Relaxed crystal structures

GeAs (I4mm), relaxed in r2SCAN:
{"group": "I4mm", "cell": {"a": 3.696, "c": 5.972}, "sites": [["Ge", "2a", 0, 0, 0], ["As", "2a", 0, 0, 0.4172]]}

NaGe (Cmcm), relaxed in r2SCAN:
{"group": "Cmcm", "cell": {"a": 4.673, "b": 10.754, "c": 3.925}, "sites": [["Na", "4c", 0, 0.354, 0.25], ["Ge", "4c", 0, 0.0673, 0.25]]}

KGe (Cmcm), relaxed in r2SCAN:
{"group": "Cmcm", "cell": {"a": 5.31, "b": 12.42, "c": 4.01}, "sites": [["K", "4c", 0, 0.3528, 0.25], ["Ge", "4c", 0, 0.0574, 0.25]]}

LiGe (I4mm), relaxed in r2SCAN:
{"group": "I4mm", "cell": {"a": 2.735, "c": 9.076}, "sites": [["Ge", "2a", 0, 0, 0], ["Li", "2a", 0, 0, 0.2857]]}

GeP (I4mm), relaxed in r2SCAN:
{"group": "I4mm", "cell": {"a": 3.538, "c": 5.714}, "sites": [["Ge", "2a", 0, 0, 0], ["P", "2a", 0, 0, 0.4169]]}

GeP (P4/mmm), relaxed in r2SCAN:
{"group": "P4/mmm", "cell": {"a": 3.592, "c": 5.555}, "sites": [["Ge", "2g", 0, 0, 0.2304], ["P", "2h", 0.5, 0.5, 0.304]]}
